Relaxed structures: MgZr3N

In MgZr3N, one Zr atom in 24 was replaced by Hf or Bi. All runs used one cell of 40 atoms, in which the atoms and the lattice relaxed.

MgZr3N (Pm-3m), relaxed in r2SCAN+SOC:
{"group": "Pm-3m", "cell": {"a": 4.518}, "sites": [["Mg", "1a", 0, 0, 0], ["N", "1b", 0.5, 0.5, 0.5], ["Zr", "3c", 0, 0.5, 0.5]]}

Hf substituting for Zr in MgZr3N (Pm-3m), 1 in 24, relaxed in r2SCAN:
{"group": "P4/mmm", "cell": {"a": 9.044, "c": 9.008}, "sites": [["Hf", "1a", 0, 0, 0], ["Mg", "4j", 0.2497, 0.2497, 0], ["Mg", "4k", 0.2497, 0.2497, 0.5], ["N", "2g", 0, 0, 0.2461], ["N", "2h", 0.5, 0.5, 0.2501], ["N", "4i", 0, 0.5, 0.25], ["Zr", "1b", 0, 0, 0.5], ["Zr", "1c", 0.5, 0.5, 0], ["Zr", "1d", 0.5, 0.5, 0.5], ["Zr", "2e", 0, 0.5, 0.5], ["Zr", "2f", 0, 0.5, 0], ["Zr", "8s", 0, 0.2499, 0.2493], ["Zr", "8t", 0.25, 0.5, 0.2498]]}

Hf substituting for Zr in MgZr3N (Pm-3m), 1 in 24, relaxed in PBEsol:
{"group": "P4/mmm", "cell": {"a": 8.965, "c": 8.936}, "sites": [["Hf", "1a", 0, 0, 0], ["Mg", "4j", 0.2497, 0.2497, 0], ["Mg", "4k", 0.2497, 0.2497, 0.5], ["N", "2g", 0, 0, 0.2471], ["N", "2h", 0.5, 0.5, 0.25], ["N", "4i", 0, 0.5, 0.25], ["Zr", "1b", 0, 0, 0.5], ["Zr", "1c", 0.5, 0.5, 0], ["Zr", "1d", 0.5, 0.5, 0.5], ["Zr", "2e", 0, 0.5, 0.5], ["Zr", "2f", 0, 0.5, 0], ["Zr", "8s", 0, 0.2499, 0.2493], ["Zr", "8t", 0.25, 0.5, 0.2499]]}

Hf substituting for Zr in MgZr3N (Pm-3m), 1 in 24, relaxed in r2SCAN+SOC:
{"group": "P4/mmm", "cell": {"a": 9.043, "c": 9.006}, "sites": [["Hf", "1a", 0, 0, 0], ["Mg", "4j", 0.2496, 0.2496, 0], ["Mg", "4k", 0.2496, 0.2496, 0.5], ["N", "2g", 0, 0, 0.246], ["N", "2h", 0.5, 0.5, 0.2501], ["N", "4i", 0, 0.5, 0.25], ["Zr", "1b", 0, 0, 0.5], ["Zr", "1c", 0.5, 0.5, 0], ["Zr", "1d", 0.5, 0.5, 0.5], ["Zr", "2e", 0, 0.5, 0.5], ["Zr", "2f", 0, 0.5, 0], ["Zr", "8s", 0, 0.2499, 0.2493], ["Zr", "8t", 0.25, 0.5, 0.2498]]}

Hf substituting for Zr in MgZr3N (Pm-3m), 1 in 24, relaxed in HSE06:
{"group": "P4/mmm", "cell": {"a": 9.005, "c": 8.978}, "sites": [["Hf", "1a", 0, 0, 0], ["Mg", "4j", 0.2498, 0.2498, 0], ["Mg", "4k", 0.2497, 0.2497, 0.5], ["N", "2g", 0, 0, 0.2468], ["N", "2h", 0.5, 0.5, 0.2501], ["N", "4i", 0, 0.5, 0.25], ["Zr", "1b", 0, 0, 0.5], ["Zr", "1c", 0.5, 0.5, 0], ["Zr", "1d", 0.5, 0.5, 0.5], ["Zr", "2e", 0, 0.5, 0.5], ["Zr", "2f", 0, 0.5, 0], ["Zr", "8s", 0, 0.25, 0.2496], ["Zr", "8t", 0.25, 0.5, 0.2498]]}

Bi substituting for Zr in MgZr3N (Pm-3m), 1 in 24, relaxed in r2SCAN:
{"group": "P4/mmm", "cell": {"a": 9.039, "c": 9.138}, "sites": [["Bi", "1a", 0, 0, 0], ["Mg", "4j", 0.2533, 0.2533, 0], ["Mg", "4k", 0.2504, 0.2504, 0.5], ["N", "2g", 0, 0, 0.2637], ["N", "2h", 0.5, 0.5, 0.2494], ["N", "4i", 0, 0.5, 0.2479], ["Zr", "1b", 0, 0, 0.5], ["Zr", "1c", 0.5, 0.5, 0], ["Zr", "1d", 0.5, 0.5, 0.5], ["Zr", "2e", 0, 0.5, 0.5], ["Zr", "2f", 0, 0.5, 0], ["Zr", "8s", 0, 0.2527, 0.2476], ["Zr", "8t", 0.2498, 0.5, 0.2499]]}

Bi substituting for Zr in MgZr3N (Pm-3m), 1 in 24, relaxed in PBEsol:
{"group": "P4/mmm", "cell": {"a": 8.956, "c": 9.071}, "sites": [["Bi", "1a", 0, 0, 0], ["Mg", "4j", 0.2537, 0.2537, 0], ["Mg", "4k", 0.2501, 0.2501, 0.5], ["N", "2g", 0, 0, 0.2629], ["N", "2h", 0.5, 0.5, 0.2498], ["N", "4i", 0, 0.5, 0.2481], ["Zr", "1b", 0, 0, 0.5], ["Zr", "1c", 0.5, 0.5, 0], ["Zr", "1d", 0.5, 0.5, 0.5], ["Zr", "2e", 0, 0.5, 0.5], ["Zr", "2f", 0, 0.5, 0], ["Zr", "8s", 0, 0.2526, 0.2483], ["Zr", "8t", 0.2499, 0.5, 0.25]]}

Bi substituting for Zr in MgZr3N (Pm-3m), 1 in 24, relaxed in r2SCAN+SOC:
{"group": "P4/mmm", "cell": {"a": 9.036, "c": 9.144}, "sites": [["Bi", "1a", 0, 0, 0], ["Mg", "4j", 0.2535, 0.2535, 0], ["Mg", "4k", 0.2504, 0.2504, 0.5], ["N", "2g", 0, 0, 0.2651], ["N", "2h", 0.5, 0.5, 0.2493], ["N", "4i", 0, 0.5, 0.248], ["Zr", "1b", 0, 0, 0.5], ["Zr", "1c", 0.5, 0.5, 0], ["Zr", "1d", 0.5, 0.5, 0.5], ["Zr", "2e", 0, 0.5, 0.5], ["Zr", "2f", 0, 0.5, 0], ["Zr", "8s", 0, 0.2526, 0.2471], ["Zr", "8t", 0.2498, 0.5, 0.2499]]}

Bi substituting for Zr in MgZr3N (Pm-3m), 1 in 24, relaxed in HSE06:
{"group": "P4/mmm", "cell": {"a": 9.011, "c": 9.083}, "sites": [["Bi", "1a", 0, 0, 0], ["Mg", "4j", 0.2537, 0.2537, 0], ["Mg", "4k", 0.2506, 0.2506, 0.5], ["N", "2g", 0, 0, 0.2635], ["N", "2h", 0.5, 0.5, 0.2492], ["N", "4i", 0, 0.5, 0.2479], ["Zr", "1b", 0, 0, 0.5], ["Zr", "1c", 0.5, 0.5, 0], ["Zr", "1d", 0.5, 0.5, 0.5], ["Zr", "2e", 0, 0.5, 0.5], ["Zr", "2f", 0, 0.5, 0], ["Zr", "8s", 0, 0.2524, 0.2472], ["Zr", "8t", 0.2496, 0.5, 0.2498]]}
